Relaxed structures: amorphous SiO2/HfO2 with an oxide layer of 75% Sc and 25% Na

Each slab has the added oxide between SiO2 below and HfO2 above. Learned potentials melted, quenched and relaxed it. DFT then relaxed only its middle, for up to 12 steps.

A slab (Hf24Na2O106Sc6Si24), relaxed in r2SCAN:
162
Lattice="10.5 0 0 0 10.5 0 0 0 29" pbc="T T F"
O 7.371 4.934 5.508
O 4.651 5.591 5.48
O 2.756 3.813 5.716
O 6.246 7.569 5.695
O 1.428 1.684 5.756
O 9.384 2.866 5.75
O 9.777 0.232 6.02
Si 6.162 5.963 5.997
O 4.251 1.66 6.182
Si 10.389 1.69 6.324
Si 8.045 3.649 6.337
Si 3.29 5.213 6.299
O 2.093 6.323 6.311
O 6.211 10.37 6.321
Si 2.782 2.344 6.404
O 6.855 2.518 6.36
O 8.3 8.687 6.468
Si 6.706 8.83 6.641
O 0.492 8.458 6.658
Si 5.757 1.38 6.795
Si 9.676 9.382 6.904
Si 1.117 7.121 7.35
O 6.214 5.723 7.603
O 8.59 4.231 7.777
O 3.717 4.89 7.829
O 10.267 6.33 7.836
O 10.495 1.789 7.956
O 2.528 2.356 8.023
O 6.161 8.542 8.138
O 5.701 1.542 8.408
O 9.468 9.701 8.474
O 0.676 4.146 8.64
Si 9.78 4.975 8.602
Si 5.046 5.304 8.635
O 2.06 7.514 8.621
Si 1.121 2.605 8.797
O 5.542 4.013 9.433
Si 6.121 7.957 9.622
O 5.194 6.585 9.674
Si 5.728 2.435 9.755
O 7.77 7.88 9.879
Si 9.096 8.89 9.869
O 9.404 5.238 10.165
Si 1.53 7.56 10.202
O 0.02 8.18 10.248
O 1.138 2.009 10.254
O 4.348 1.986 10.456
O 5.288 8.963 10.606
O 6.915 2.209 10.796
O 1.274 6.106 10.947
O 2.669 8.337 11.037
O 8.73 9.85 11.125
Si 10.391 5.376 11.466
Si 4.018 9.058 11.649
Si 1.181 2.504 11.761
O 3.503 0.101 11.948
Si 3.901 1.664 11.938
O 0.279 3.823 12.007
O 2.702 2.777 12.169
O 0.666 1.224 12.58
Si 8.147 9.559 12.623
Sc 6.999 2.317 12.755
O 9.734 5.893 12.834
O 7.492 4.275 12.918
O 6.983 0.13 13.01
O 7.518 8.13 13.023
O 4.947 2.058 13.117
O 4.458 8.491 13.075
O 9.464 9.94 13.595
Si 10.127 0.893 13.722
O 8.971 2.057 13.785
Sc 6.98 6.194 13.764
Na 3.575 4.231 13.879
Sc 9.208 4.284 13.978
Sc 5.911 9.306 14.345
O 5.081 5.791 14.457
Na 2.676 8.782 14.594
O 2.621 2.105 14.696
O 0.284 0.998 15.235
Sc 4.609 1.67 15.174
O 6.667 2.388 15.179
O 7.86 5.126 15.242
O 6.405 7.63 15.408
O 4.365 10.202 15.435
O 0.307 3.572 15.481
Si 1.34 2.277 15.602
O 7.239 10.194 15.72
Sc 8.347 1.322 15.79
Si 5.074 6.759 15.781
O 4.488 3.514 15.995
O 3.86 7.723 16.179
Hf 6.7 3.933 16.49
O 5.364 5.771 17.107
O 1.852 2.449 17.156
O 8.332 2.772 17.186
O 1.195 7.717 17.256
O 9.094 0.249 17.462
O 1.939 5.094 17.527
O 9.152 5.317 17.492
O 5.452 0.485 17.593
Hf 3.934 9.428 17.593
Hf 7.249 9.581 17.619
O 1.986 10.249 17.563
Hf 0.158 4.104 17.669
Hf 3.666 3.975 17.767
O 8.702 8.188 17.902
Hf 0.095 9.158 18.011
O 5.772 8.37 18.143
O 5.657 3.494 18.179
Hf 1.843 6.704 18.896
O 3.505 7.85 18.933
Hf 1.942 1.212 19.003
O 0.124 2.59 18.994
Hf 9.033 6.525 19.034
Hf 8.849 1.576 19.109
O 3.531 2.541 19.127
Hf 5.3 6.649 19.066
Hf 5.533 1.715 19.19
O 7.293 0.01 19.45
O 3.749 5.328 19.414
O 3.688 0.041 19.48
O 0.228 0.069 19.534
O 0.227 5.277 19.476
O 7.153 5.882 19.452
O 0.201 7.857 19.527
O 7.294 2.541 19.691
O 1.955 1.207 21.172
O 5.45 1.205 21.166
O 8.959 1.208 21.165
O 1.956 6.455 21.169
O 5.453 6.456 21.169
O 8.956 6.459 21.166
O 1.954 3.933 21.362
O 5.451 3.935 21.358
O 8.952 3.937 21.359
O 1.956 9.182 21.36
O 5.452 9.184 21.364
O 8.955 9.188 21.36
Hf 0.202 5.053 21.652
Hf 3.702 5.054 21.654
Hf 7.202 5.054 21.652
Hf 0.206 10.305 21.653
Hf 3.703 10.303 21.658
Hf 7.203 10.302 21.651
Hf 5.451 2.468 22.747
Hf 8.953 2.467 22.747
Hf 8.954 7.72 22.749
Hf 1.953 2.469 22.754
Hf 1.954 7.718 22.752
Hf 5.453 7.717 22.753
O 0.203 1.179 23.124
O 3.704 1.18 23.127
O 7.204 1.178 23.117
O 0.204 6.43 23.12
O 3.703 6.429 23.124
O 7.205 6.429 23.121
O 0.201 3.62 23.178
O 3.703 3.621 23.18
O 7.2 3.618 23.174
O 0.204 8.872 23.178
O 3.702 8.87 23.184
O 7.204 8.87 23.177

A slab (Hf24Na2O106Sc6Si24), relaxed in r2SCAN:
162
Lattice="10.5 0 0 0 10.5 0 0 0 29" pbc="T T F"
O 0.847 8.879 5.359
O 0.932 1.259 5.574
O 0.265 6.257 5.685
O 2.784 7.264 5.701
Si 1.23 7.497 6.129
Si 0.783 10.255 6.21
O 1.045 3.868 6.279
O 8.918 4.305 6.348
O 5.348 8.243 6.311
O 4.71 5.647 6.439
Si 10.377 4.962 6.592
Si 4.135 7.156 6.558
Si 1.398 2.364 6.703
O 9.794 10.191 6.806
O 8.168 1.87 6.929
O 2.973 2.084 7.005
O 4.761 0.127 7.095
O 6.418 3.913 7.126
O 2.071 10.156 7.228
Si 7.937 3.423 7.302
O 7.31 9.97 7.311
Si 5.804 9.42 7.379
Si 8.584 0.428 7.553
Si 3.33 0.616 7.634
Si 5.347 4.935 7.754
O 1.03 7.616 7.758
O 0.608 2.029 8.084
O 3.703 7.353 8.117
O 10.328 5.417 8.155
O 4.253 4.157 8.663
O 5.888 6.121 8.776
O 8.192 3.64 8.876
Si 0.256 6.779 8.923
O 5.713 8.797 8.883
O 9.165 0.664 9.075
O 3.46 0.611 9.242
Si 4.938 7.411 9.173
Si 10.48 1.524 9.472
O 1.575 6.193 9.713
O 9.688 7.579 9.842
O 2.464 2.825 10.168
Si 3.793 3.771 10.181
O 1.041 0.656 10.34
O 10.189 2.881 10.31
Si 2.563 1.203 10.436
Si 8.64 3.377 10.417
O 4.285 7.286 10.637
Si 2.703 6.517 10.802
O 4.925 2.912 10.948
O 3.344 5.041 11.103
O 8.091 9.461 11.185
O 7.976 2.224 11.328
O 8.558 4.709 11.299
Si 9.005 8.086 11.303
O 7.766 7.041 11.642
O 5.868 0.61 11.729
O 2.06 7.583 11.728
O 3.305 0.993 11.832
Si 4.76 1.724 12.105
Na 1.08 3.512 12.252
Si 7.008 10.082 12.278
Si 7.839 5.616 12.433
O 10.055 8.115 12.493
Sc 5.339 7.276 12.61
O 6.252 5.457 12.809
Si 8.357 2.046 12.946
O 6.217 8.91 13.03
O 7.933 0.483 13.279
O 9.918 2.18 13.294
O 0.736 5.458 13.424
O 4.714 2.445 13.537
O 3.678 6.907 13.563
Hf 1.397 7.507 13.587
O 7.487 3.086 13.763
O 8.612 5.615 13.83
Na 9.963 10.046 13.758
O 1.636 9.39 13.944
Sc 5.838 3.93 14.28
O 2.071 1.912 14.49
Si 10.075 5.537 14.553
O 3.666 4.755 15.02
Si 3.689 6.383 15.148
Sc 0.273 2.344 15.177
O 10.324 7.024 15.212
Sc 2.141 10.391 15.458
O 10.167 4.306 15.604
O 2.321 7.174 15.584
Hf 3.447 2.714 15.713
O 0.158 0.49 15.757
O 5.046 7.023 15.795
O 4.03 0.702 15.905
O 5.509 3.341 16.078
O 1.651 2.819 16.871
Hf 0.643 7.376 17.129
O 1.47 9.311 17.215
O 1.655 5.579 17.439
O 9.583 2.292 17.587
O 9.473 8.893 17.597
O 3.954 9.138 17.595
Sc 10.421 0.213 17.717
Hf 5.04 0.446 17.699
O 3.938 2.318 17.743
O 9.658 5.892 17.69
Hf 0.243 4.114 17.758
Hf 5.231 7.565 17.77
O 4.438 5.645 17.884
O 6.452 9.46 17.926
Sc 5.387 3.779 18.046
O 6.491 1.727 18.307
O 6.987 7.131 18.643
O 7.159 4.17 18.76
O 1.601 7.476 19.046
Hf 8.126 8.986 19.024
O 1.476 0.564 19.091
Hf 8.205 2.336 19.058
Hf 2.839 5.692 19.116
Hf 2.603 9.231 19.084
Hf 2.606 2.262 19.219
Hf 8.344 5.756 19.175
O 1.553 3.948 19.349
O 8.995 0.386 19.439
O 4.062 0.432 19.54
O 9.486 3.984 19.605
O 4.105 7.519 19.589
O 4.077 3.905 19.695
O 9.287 7.483 19.759
O 2.898 2.215 21.263
O 8.146 2.213 21.26
O 2.893 5.706 21.265
O 8.143 5.706 21.267
O 2.897 9.205 21.267
O 8.145 9.203 21.265
O 0.171 2.209 21.46
O 5.422 2.208 21.455
O 0.169 5.708 21.469
O 5.42 5.707 21.462
O 0.171 9.206 21.463
O 5.421 9.207 21.46
Hf 4.309 0.458 21.749
Hf 9.559 0.458 21.747
Hf 4.305 3.957 21.748
Hf 4.306 7.455 21.749
Hf 9.556 3.957 21.752
Hf 9.556 7.457 21.755
Hf 1.643 2.208 22.847
Hf 6.893 2.208 22.844
Hf 6.891 9.206 22.848
Hf 1.642 5.706 22.852
Hf 6.891 5.706 22.85
Hf 1.642 9.206 22.851
O 2.936 0.459 23.219
O 8.185 0.46 23.214
O 2.934 3.957 23.222
O 8.185 3.956 23.224
O 2.933 7.456 23.22
O 8.183 7.457 23.225
O 0.496 0.458 23.273
O 5.746 0.459 23.273
O 0.493 3.956 23.279
O 5.743 3.956 23.273
O 0.493 7.459 23.283
O 5.743 7.458 23.276
